Relaxed structures: Pm-3m SrTiO3(100) on Fd-3m MgAl2O4(100)

2 cells of SrTiO3(100) on 1 of MgAl2O4(100), with [01-1] along [011]; the film is strained by +3.3% and +3.3% in the plane and −1.6% along its normal. The learned potential PET-MAD placed the film on the substrate, for up to three pairs of terminations. DFT then relaxed up to 6 Å on each side of the interface, with the rest of the substrate held and the rest of the film rigid, and the same atoms of each slab alone.

The interface (18 Al, 9 Mg, 66 O, 10 Sr and 10 Ti atoms), relaxed in r2SCAN+rVV10:
113
Lattice="5.7005 0 0 0 5.7005 0 0 0 50.4" pbc="T T F"
O 1.285 3.203 6.509
Al 5.66 3.941 7.143
O 4.088 4.568 7.058
Mg 2.751 3.095 7.68
O 5.614 1.124 8.753
Al 4.183 5.614 8.792
O 2.785 1.272 8.859
O 0.094 4.374 8.884
Al 1.347 0.054 9.117
O 2.715 4.439 9.129
Mg 0.008 2.702 9.923
O 4.086 0.012 10.802
O 1.56 0.078 10.921
Al 2.87 1.448 10.946
O 4.125 2.849 11.046
Al 2.835 4.282 10.966
O 1.573 2.844 11.069
Mg 5.639 5.698 11.969
O 2.85 1.578 12.86
O 2.85 4.122 12.86
Al 1.425 2.85 12.968
Al 4.275 2.85 12.968
O 0 1.578 13.076
O 0 4.122 13.076
Mg 2.85 0 13.976
O 1.272 2.85 14.875
O 4.429 2.85 14.875
Al 0 1.425 14.984
Al 0 4.275 14.984
O 1.272 0 15.092
O 4.429 0 15.092
Mg 2.85 2.85 15.991
O 0 1.272 16.891
O 0 4.429 16.891
Al 1.425 0 16.999
Al 4.275 0 16.999
O 2.85 1.272 17.107
O 2.85 4.429 17.107
Mg 0 2.85 18.007
O 1.578 0 18.906
O 4.122 0 18.906
Al 2.85 1.425 19.014
Al 2.85 4.275 19.014
O 1.578 2.85 19.123
O 4.122 2.85 19.123
Mg 5.693 5.646 20.017
O 2.858 1.566 20.925
Al 1.428 2.831 21.008
Al 4.266 2.87 21.038
O 2.852 4.134 20.953
O 5.658 1.559 21.065
O 0.019 4.085 21.159
Mg 2.897 0.025 22.15
O 1.276 2.729 22.839
Al 5.647 1.319 22.877
O 4.455 2.794 23.061
Al 0.08 4.213 23.138
O 4.555 5.588 23.124
O 1.27 0.088 23.306
Mg 2.729 2.856 24.116
O 1.078 3.979 24.918
O 2.865 1.203 25.09
Al 1.495 0.055 25.246
O 5.574 0.468 26.042
Ti 4.009 1.275 26.593
O 4.787 2.926 26.614
Ti 0.937 3.648 26.829
O 2.188 5.146 26.865
O 2.098 2.409 27.211
O 4.008 0.929 28.498
Sr 3.651 3.895 28.626
O 0.496 4.067 28.642
Sr 0.92 0.833 28.656
O 2.197 2.493 30.393
O 2.329 5.342 30.448
Ti 3.76 0.897 30.491
Ti 0.797 3.731 30.51
O 5.087 2.496 30.572
O 5.116 5.368 30.658
Sr 0.832 1.036 32.417
O 3.682 1.036 32.417
O 0.832 3.887 32.417
Sr 3.682 3.887 32.417
Ti 3.682 1.036 34.337
O 2.257 2.462 34.337
O 5.107 2.462 34.337
Ti 0.832 3.887 34.337
O 2.257 5.312 34.337
O 5.107 5.312 34.337
Sr 0.832 1.036 36.257
O 3.682 1.036 36.257
O 0.832 3.887 36.257
Sr 3.682 3.887 36.257
Ti 3.682 1.036 38.177
O 2.257 2.462 38.177
O 5.107 2.462 38.177
Ti 0.832 3.887 38.177
O 2.257 5.312 38.177
O 5.107 5.312 38.177
Sr 0.895 1.037 40.01
Sr 3.745 3.887 40.01
O 3.639 1.035 40.075
O 0.788 3.885 40.075
O 5.108 2.434 42.003
O 2.259 2.493 42.002
O 2.257 5.285 42.003
O 5.109 5.343 42.002
Ti 3.824 1.039 42.055
Ti 0.974 3.889 42.055
Sr 0.984 1.05 43.661
Sr 3.834 3.9 43.661
O 3.596 1.026 43.908
O 0.746 3.877 43.908

The strained slab of Pm-3m SrTiO3(100) alone (30 O, 10 Sr and 10 Ti atoms), relaxed in r2SCAN+rVV10:
50
Lattice="5.7005 0 0 0 5.7005 0 0 0 30.24" pbc="T T F"
O 2.343 2.421 6.523
O 5.193 2.501 6.522
O 5.193 5.272 6.523
O 2.343 5.351 6.522
Ti 3.522 1.037 6.592
Ti 0.671 3.887 6.592
Sr 0.723 1.039 8.277
Sr 3.573 3.889 8.277
O 3.76 1.035 8.4
O 0.91 3.885 8.401
Ti 3.524 1.037 10.334
O 2.304 2.437 10.322
O 5.155 2.485 10.322
Ti 0.674 3.887 10.334
O 2.305 5.335 10.322
O 5.155 5.287 10.322
Sr 0.833 1.036 12.233
O 3.683 1.036 12.233
O 0.833 3.887 12.233
Sr 3.683 3.887 12.233
Ti 3.683 1.036 14.153
O 2.258 2.462 14.153
O 5.108 2.462 14.153
Ti 0.833 3.887 14.153
O 2.258 5.312 14.153
O 5.108 5.312 14.153
Sr 0.833 1.036 16.073
O 3.683 1.036 16.073
O 0.833 3.887 16.073
Sr 3.683 3.887 16.073
Ti 3.683 1.036 17.994
O 2.258 2.462 17.994
O 5.108 2.462 17.994
Ti 0.833 3.887 17.994
O 2.258 5.312 17.994
O 5.108 5.312 17.994
Sr 0.895 1.037 19.827
Sr 3.745 3.887 19.827
O 3.639 1.035 19.892
O 0.789 3.885 19.892
O 5.108 2.434 21.819
O 2.26 2.493 21.818
O 2.258 5.285 21.819
O 5.11 5.343 21.818
Ti 3.824 1.039 21.872
Ti 0.974 3.889 21.872
Sr 0.985 1.049 23.478
Sr 3.835 3.9 23.478
O 3.597 1.026 23.724
O 0.747 3.876 23.724

The interface (18 Al, 9 Mg, 66 O, 10 Sr and 10 Ti atoms), relaxed in r2SCAN+rVV10:
113
Lattice="5.7005 0 0 0 5.7005 0 0 0 51.2" pbc="T T F"
O 1.285 3.203 6.86
O 4.088 4.568 7.409
Al 5.66 3.941 7.494
Mg 2.751 3.095 8.031
O 5.614 1.124 9.104
Al 4.183 5.614 9.143
O 2.785 1.272 9.21
O 0.094 4.374 9.235
Al 1.347 0.054 9.469
O 2.715 4.439 9.48
Mg 0.008 2.702 10.274
O 4.086 0.012 11.153
O 1.56 0.078 11.272
Al 2.87 1.448 11.297
Al 2.835 4.282 11.317
O 1.573 2.844 11.42
O 4.125 2.849 11.398
Mg 5.639 5.698 12.32
O 2.85 1.578 13.211
O 2.85 4.122 13.211
Al 1.425 2.85 13.319
Al 4.275 2.85 13.319
O 0 1.578 13.428
O 0 4.122 13.428
Mg 2.85 0 14.327
O 1.272 2.85 15.226
O 4.429 2.85 15.226
Al 0 1.425 15.335
Al 0 4.275 15.335
O 1.272 0 15.443
O 4.429 0 15.443
Mg 2.85 2.85 16.342
O 0 1.272 17.242
O 0 4.429 17.242
Al 1.425 0 17.35
Al 4.275 0 17.35
O 2.85 1.272 17.459
O 2.85 4.429 17.459
Mg 0 2.85 18.358
O 1.578 0 19.257
O 4.122 0 19.257
Al 2.85 1.425 19.366
Al 2.85 4.275 19.366
O 1.578 2.85 19.474
O 4.122 2.85 19.474
Mg 5.696 5.635 20.361
O 2.861 1.558 21.275
O 2.853 4.136 21.307
O 5.635 1.558 21.395
Al 1.433 2.828 21.364
Al 4.255 2.87 21.387
O 0.002 4.085 21.525
Mg 2.926 0.019 22.523
Al 5.645 1.329 23.187
O 1.289 2.702 23.185
O 4.455 2.779 23.436
Al 0.109 4.182 23.492
O 1.239 0.081 23.552
O 4.56 5.598 23.594
Mg 2.738 2.804 24.589
O 1.131 4.015 25.238
Al 1.347 0.038 25.448
O 2.585 1.204 25.591
O 0.537 0.33 27.014
O 3.838 3.322 27.182
Sr 0.795 2.953 27.346
Sr 3.818 0.204 27.359
O 2.287 1.712 28.977
Ti 3.695 3.017 28.976
O 2.216 4.603 28.988
Ti 0.837 0.149 29.073
O 5.086 1.716 29.12
O 5.175 4.582 29.189
O 0.905 0.347 30.955
Sr 3.678 0.251 31.015
Sr 0.85 3.089 31.015
O 3.621 3.191 30.977
Ti 0.838 0.302 32.873
O 2.263 1.727 32.873
O 5.113 1.727 32.873
Ti 3.688 3.152 32.873
O 2.263 4.577 32.873
O 5.113 4.577 32.873
O 0.838 0.302 34.793
Sr 3.688 0.302 34.793
Sr 0.838 3.152 34.793
O 3.688 3.152 34.793
Ti 0.838 0.302 36.713
O 2.263 1.727 36.713
O 5.113 1.727 36.713
Ti 3.688 3.152 36.713
O 2.263 4.577 36.713
O 5.113 4.577 36.713
O 0.838 0.302 38.633
Sr 3.688 0.302 38.633
Sr 0.838 3.152 38.633
O 3.688 3.152 38.633
Ti 0.684 0.31 40.527
O 2.311 1.743 40.539
O 5.161 1.695 40.543
Ti 3.535 3.16 40.527
O 2.311 4.545 40.543
O 5.162 4.593 40.539
O 0.885 0.262 42.463
O 3.735 3.112 42.463
Sr 3.632 0.39 42.59
Sr 0.782 3.24 42.59
Ti 0.831 0.467 44.274
O 5.152 1.649 44.339
Ti 3.681 3.318 44.274
O 2.302 4.499 44.339
O 2.228 1.657 44.361
O 5.078 4.507 44.361

The strained slab of Pm-3m SrTiO3(100) alone (30 O, 10 Sr and 10 Ti atoms), relaxed in r2SCAN+rVV10:
50
Lattice="5.7005 0 0 0 5.7005 0 0 0 30.24" pbc="T T F"
O 0.784 0.382 6.505
O 3.635 3.067 6.505
Sr 3.856 0.345 6.754
Sr 1.006 3.102 6.754
Ti 0.999 0.295 8.363
Ti 3.849 3.153 8.364
O 5.145 4.546 8.381
O 2.295 4.602 8.381
O 2.286 1.696 8.451
O 5.136 1.752 8.451
O 0.827 0.274 10.335
O 3.677 3.175 10.335
Sr 3.767 0.298 10.405
Sr 0.917 3.15 10.405
Ti 0.864 0.299 12.24
O 2.289 1.725 12.24
O 5.139 1.725 12.24
Ti 3.714 3.15 12.24
O 2.289 4.575 12.24
O 5.139 4.575 12.24
O 0.864 0.299 14.16
Sr 3.714 0.299 14.16
Sr 0.864 3.15 14.16
O 3.714 3.15 14.16
Ti 0.864 0.299 16.08
O 2.289 1.725 16.08
O 5.139 1.725 16.08
Ti 3.714 3.15 16.08
O 2.289 4.575 16.08
O 5.139 4.575 16.08
O 0.864 0.299 18
Sr 3.714 0.299 18
Sr 0.864 3.15 18
O 3.714 3.15 18
Ti 0.71 0.308 19.895
O 2.337 1.741 19.907
O 5.187 1.693 19.91
Ti 3.561 3.158 19.895
O 2.337 4.543 19.91
O 5.188 4.591 19.907
O 0.911 0.26 21.831
O 3.761 3.11 21.831
Sr 3.658 0.388 21.957
Sr 0.808 3.238 21.957
Ti 0.857 0.465 23.641
Ti 3.707 3.316 23.641
O 5.178 1.647 23.707
O 2.254 1.655 23.729
O 2.328 4.497 23.707
O 5.104 4.505 23.729
